Mg2Sn3PbAs4 (Pm)

This crystal was derived from MgSn2As2 (R-3m; itself a constructed crystal) by replacing 25% of the Sn by Pb in an ordered pattern.

PBEsol: plane-wave DFT, gave the structure
HSE06: hybrid DFT, relaxed for itself
MACE-MPA-0: machine-learned potential, relaxed for itself

Computing times, on virtual CPUs of a shared Intel Xeon server
Method | k-points | One run
PBEsol | 8×5×4 | 3.8 min on 1 CPU
r2SCAN | 8×5×4 | 3.6 min on 1 CPU
HSE06 | 8×5×4 | 3.7 min on 8 CPUs
MACE-MPA-0 | n/a | under 1 s on 1 CPU
One run is the wall time to compute the 10-atom cell from scratch, at fixed geometry with those k-points, plus any analysis of its bands, orbitals and charges, which differs between methods.

HSE06 tends to make a metal's bands too wide and its moments too large, so a GGA is often nearer to measurement. The density of states is a broadened average over interpolated bands, and can be 20% or more from the value at the Fermi level itself.

{"space_group": "Pm (No. 6)", "abc_angstrom": [7.021, 4.069, 8.787], "angles": [90, 105.67, 90], "sites": [["Mg", "1a", 0.004, 0, 0.9991], ["Mg", "1b", 0.4978, 0.5, 0.0085], ["As", "1b", 0.1069, 0.5, 0.8079], ["As", "1a", 0.6029, 0, 0.8142], ["As", "1b", 0.8993, 0.5, 0.1759], ["As", "1a", 0.3868, 0, 0.1881], ["Pb", "1a", 0.7925, 0, 0.3639], ["Sn", "1b", 0.2847, 0.5, 0.3629], ["Sn", "1a", 0.2171, 0, 0.6368], ["Sn", "1b", 0.708, 0.5, 0.6426]]}

At 0 K, PBEsol finds no imaginary vibration at the zone centre. Its PBEsol energy of mixing from MgSn2As2 and MgPb2As2 in the R-3m structure is +4 meV/atom.

Property | PBEsol | HSE06 | MACE-MPA-0
Formation energy (eV/atom) | −0.228 | −0.242 | −0.209
Volume per atom (Å³) | 24.17 | 24.81 | 25.28
Bulk modulus (GPa) | n/a | n/a | 38
Density of states within 0.4 eV of E_F (states/eV per atom) | 0.28 | 0.22 | n/a
Shear modulus (GPa) | n/a | n/a | 18
Debye temperature from elasticity (K) | n/a | n/a | 197

It has no band gap in PBEsol. It has none in HSE06 either.